Relaxed structures from a DFT study of C on O's site next to interstitial K in SiO2 (P3221)

They can include metastable forms, forms that only their symmetry keeps from distorting, and reference structures, such as a clean host or a free molecule. Many lattices were held, and may come from another functional. Learned potentials proposed many of the starting structures, and made any amorphous part.

A supercell with the defect (1 C, 1 K, 47 O and 24 Si atoms, net moment 1 μB), relaxed in r2SCAN:
73
Lattice="0 -8.5203 -5.416 0 8.5203 -5.416 9.8384 0 -5.416" pbc="T T T"
O 8.11 0.525 -13.881
O 6.265 -1.213 -13.262
Si 7.215 -0.052 -12.662
Si 9.657 -4.276 -12.614
O 9.664 2.886 -12.199
O 6.337 1.164 -12.059
O 8.721 -3.096 -12.032
O 8.984 5.452 -11.892
O 5.666 3.62 -11.637
O 8.134 -0.626 -11.462
O 3.116 -0.603 -11.388
Si 6.138 2.263 -10.88
Si 3.749 -1.967 -10.813
Si 8.659 -2.019 -10.835
Si 8.784 6.522 -10.693
O 7.62 -6.259 -10.404
O 5.234 -1.646 -10.245
O 7.525 2.594 -10.156
O 2.613 2.496 -10.106
Si 8.524 -7.567 -9.969
O 0.206 1.47 -9.875
O 5.082 1.765 -9.787
O 7.627 -2.571 -9.694
O 2.884 -2.504 -9.56
O 7.728 5.936 -9.605
Si 6.174 -2.208 -9.07
Si 8.628 2.085 -9.09
Si 3.685 1.983 -9.014
Si 6.244 6.183 -9.014
Si 1.423 -2.33 -8.893
O 8.117 0.674 -8.453
O 5.563 -3.574 -8.444
O 3.276 0.562 -8.391
O 5.687 4.805 -8.403
O 0.871 -3.715 -8.282
K 7.684 -5.057 -8.143
O 3.738 -5.414 -7.955
O 6.346 -1.167 -7.859
O 3.79 3.114 -7.857
O 8.688 3.148 -7.866
O 1.492 -1.248 -7.702
Si 4.626 -4.258 -7.296
Si 7.176 0.088 -7.27
Si 2.381 -0.009 -7.161
Si 4.712 4.276 -7.228
O 6.06 1.18 -6.787
Si 0.355 4.399 -6.84
O 1.432 -7.27 -6.745
O 3.737 -3.148 -6.558
O 1.44 1.121 -6.598
O 3.853 5.494 -6.617
O 0.633 -4.904 -5.95
O 3.388 -0.589 -6.028
O 5.637 3.68 -6.035
C 8.191 -0.355 -5.801
O 1.496 4.13 -5.733
Si 1.183 2.42 -5.61
Si 1.24 -6.31 -5.46
Si 6.085 2.218 -5.546
Si 3.791 -2.007 -5.403
O 5.285 -1.864 -4.808
O 2.684 2.251 -4.825
O 0.264 -1.823 -4.741
O 0.385 6.756 -4.582
O 0.219 1.947 -4.353
O 5.208 1.764 -4.274
O 2.776 -2.462 -4.232
Si 3.696 1.927 -3.675
Si 1.31 -2.263 -3.594
O 0.845 -3.648 -2.902
O 3.391 0.524 -2.92
O 1.354 -1.115 -2.455
Si 2.33 0.007 -1.828

A supercell with the defect (1 C, 1 K, 47 O and 24 Si atoms, net moment 1 μB), relaxed in HSE06:
73
Lattice="0 -8.5203 -5.416 0 8.5203 -5.416 9.8384 0 -5.416" pbc="T T T"
O 8.114 0.517 -13.88
O 6.273 -1.212 -13.265
Si 7.223 -0.058 -12.663
Si 9.665 -4.278 -12.612
O 9.672 2.891 -12.206
O 6.35 1.151 -12.051
O 8.728 -3.107 -12.023
O 8.993 5.451 -11.885
O 5.675 3.604 -11.655
O 8.143 -0.638 -11.472
O 3.118 -0.62 -11.4
Si 6.136 2.255 -10.885
Si 3.748 -1.973 -10.809
Si 8.658 -2.026 -10.837
Si 8.779 6.515 -10.688
O 7.61 -6.276 -10.394
O 5.223 -1.641 -10.229
O 2.597 2.499 -10.086
O 7.508 2.589 -10.143
Si 8.52 -7.575 -9.967
O 0.197 1.466 -9.883
O 5.064 1.767 -9.808
O 7.617 -2.57 -9.707
O 2.872 -2.5 -9.565
O 7.712 5.932 -9.617
Si 6.175 -2.203 -9.069
Si 8.623 2.088 -9.091
Si 3.683 1.988 -9.014
Si 6.238 6.188 -9.015
Si 1.419 -2.324 -8.888
O 5.573 -3.567 -8.438
O 3.283 0.572 -8.383
O 8.125 0.684 -8.439
O 5.683 4.816 -8.4
O 0.883 -3.703 -8.262
K 7.701 -5.041 -8.157
O 3.745 -5.399 -7.969
O 6.365 -1.167 -7.863
O 3.805 3.116 -7.862
O 8.699 3.158 -7.88
O 1.495 -1.234 -7.71
Si 4.636 -4.258 -7.299
Si 7.185 0.087 -7.269
Si 2.384 -0.003 -7.163
Si 4.724 4.273 -7.226
O 6.066 1.167 -6.783
Si 0.362 4.402 -6.834
O 1.447 -7.275 -6.733
O 3.755 -3.154 -6.55
O 1.446 1.126 -6.6
O 3.867 5.478 -6.597
O 0.633 -4.917 -5.954
O 3.385 -0.597 -6.036
O 5.655 3.668 -6.049
C 8.192 -0.362 -5.799
O 1.493 4.12 -5.727
Si 1.174 2.418 -5.612
Si 1.238 -6.316 -5.456
Si 6.083 2.207 -5.55
Si 3.788 -2.008 -5.404
O 5.273 -1.855 -4.798
O 2.659 2.243 -4.807
O 0.253 -1.828 -4.73
O 0.369 6.751 -4.565
O 0.2 1.94 -4.37
O 5.189 1.768 -4.293
O 2.766 -2.462 -4.245
Si 3.69 1.935 -3.676
Si 1.31 -2.255 -3.594
O 0.857 -3.632 -2.886
O 3.406 0.54 -2.904
O 1.365 -1.095 -2.475
Si 2.341 0.011 -1.83

A supercell with the defect (1 C, 1 K, 47 O and 24 Si atoms, net moment 1 μB), relaxed in PBEsol:
73
Lattice="0 -8.5203 -5.416 0 8.5203 -5.416 9.8384 0 -5.416" pbc="T T T"
O 8.117 0.527 -13.872
O 6.255 -1.225 -13.252
Si 7.207 -0.054 -12.657
Si 9.643 -4.275 -12.617
O 9.654 2.889 -12.187
O 8.702 -3.08 -12.051
O 6.312 1.167 -12.071
O 8.976 5.471 -11.919
O 5.658 3.631 -11.627
O 3.109 -0.581 -11.368
O 8.129 -0.605 -11.439
Si 6.134 2.264 -10.876
Si 3.752 -1.959 -10.814
Si 8.663 -2.012 -10.834
Si 8.79 6.532 -10.698
O 7.635 -6.232 -10.398
O 5.252 -1.635 -10.261
O 7.538 2.604 -10.171
O 2.632 2.516 -10.123
Si 8.528 -7.56 -9.968
O 0.222 1.471 -9.859
O 5.096 1.749 -9.763
O 7.646 -2.579 -9.676
O 7.75 5.921 -9.594
O 2.905 -2.517 -9.547
Si 6.177 -2.212 -9.07
Si 8.629 2.079 -9.087
Si 3.681 1.977 -9.01
Si 6.252 6.174 -9.018
Si 1.426 -2.342 -8.898
O 5.564 -3.596 -8.461
O 8.113 0.653 -8.467
O 3.257 0.543 -8.408
O 5.683 4.784 -8.424
O 0.859 -3.74 -8.308
K 7.681 -5.057 -8.126
O 3.709 -5.422 -7.949
O 6.326 -1.178 -7.839
O 3.77 3.103 -7.837
O 8.66 3.134 -7.845
O 1.481 -1.277 -7.679
Si 4.614 -4.261 -7.301
Si 7.168 0.088 -7.266
Si 2.368 -0.017 -7.158
Si 4.706 4.277 -7.229
O 1.418 -7.252 -6.766
O 6.049 1.194 -6.794
Si 0.357 4.409 -6.84
O 3.719 -3.137 -6.574
O 1.405 1.111 -6.606
O 3.84 5.512 -6.638
O 3.394 -0.568 -6.016
O 5.637 3.704 -6.02
O 0.627 -4.88 -5.937
C 8.184 -0.346 -5.796
O 1.505 4.144 -5.723
Si 1.178 2.424 -5.613
Si 1.242 -6.298 -5.465
Si 6.09 2.23 -5.54
Si 3.799 -2 -5.406
O 2.701 2.247 -4.86
O 5.311 -1.858 -4.832
O 0.286 -1.813 -4.76
O 0.405 6.775 -4.598
O 5.225 1.763 -4.255
O 0.238 1.944 -4.33
O 2.802 -2.466 -4.214
Si 3.695 1.92 -3.683
Si 1.319 -2.267 -3.595
O 0.848 -3.667 -2.921
O 3.392 0.504 -2.933
O 1.336 -1.123 -2.44
Si 2.322 0.01 -1.828

A supercell with the defect (1 C, 1 K, 47 O and 24 Si atoms, net moment 1 μB), relaxed in RPBE:
73
Lattice="0 -8.5203 -5.416 0 8.5203 -5.416 9.8384 0 -5.416" pbc="T T T"
O 8.131 0.527 -13.867
O 6.251 -1.228 -13.256
Si 7.201 -0.049 -12.658
Si 9.63 -4.272 -12.616
O 9.652 2.877 -12.195
O 8.682 -3.069 -12.058
O 6.285 1.168 -12.08
O 8.964 5.469 -11.937
O 5.653 3.644 -11.607
O 3.105 -0.557 -11.363
O 8.126 -0.584 -11.427
Si 6.134 2.263 -10.871
Si 8.66 -2.001 -10.833
Si 3.756 -1.939 -10.813
Si 8.793 6.527 -10.705
O 7.657 -6.223 -10.411
O 5.26 -1.601 -10.26
O 7.553 2.598 -10.182
O 2.658 2.545 -10.148
Si 8.549 -7.555 -9.965
O 0.249 1.476 -9.841
O 7.648 -2.578 -9.665
O 5.112 1.738 -9.74
O 7.764 5.902 -9.592
O 2.915 -2.515 -9.542
Si 6.17 -2.207 -9.063
Si 8.635 2.071 -9.083
Si 3.68 1.984 -9.01
Si 6.259 6.163 -9.023
Si 1.425 -2.349 -8.902
O 5.535 -3.593 -8.468
O 8.124 0.629 -8.475
O 3.227 0.547 -8.421
O 5.692 4.765 -8.429
O 0.85 -3.754 -8.321
K 7.679 -5.034 -8.143
O 3.7 -5.442 -7.937
O 6.316 -1.188 -7.813
O 3.755 3.107 -7.825
O 8.642 3.127 -7.832
O 1.46 -1.29 -7.672
Si 4.598 -4.267 -7.292
Si 7.17 0.086 -7.263
Si 2.355 -0.027 -7.159
Si 4.706 4.281 -7.224
Si 0.354 4.4 -6.851
O 1.404 -7.233 -6.78
O 6.048 1.202 -6.802
O 3.684 -3.154 -6.562
O 1.377 1.078 -6.581
O 3.847 5.533 -6.645
O 3.409 -0.568 -6.029
O 5.638 3.715 -6.003
O 0.621 -4.856 -5.923
C 8.194 -0.343 -5.794
O 1.504 4.15 -5.73
Si 1.183 2.419 -5.61
Si 1.251 -6.28 -5.466
Si 6.101 2.232 -5.538
Si 3.8 -2.003 -5.403
O 2.734 2.257 -4.886
O 5.325 -1.865 -4.847
O 0.294 -1.795 -4.772
O 0.417 6.778 -4.617
O 0.261 1.943 -4.305
O 2.811 -2.454 -4.191
O 5.248 1.746 -4.243
Si 3.703 1.909 -3.688
Si 1.313 -2.264 -3.593
O 3.376 0.482 -2.957
O 0.841 -3.684 -2.944
O 1.304 -1.125 -2.423
Si 2.305 0.015 -1.832
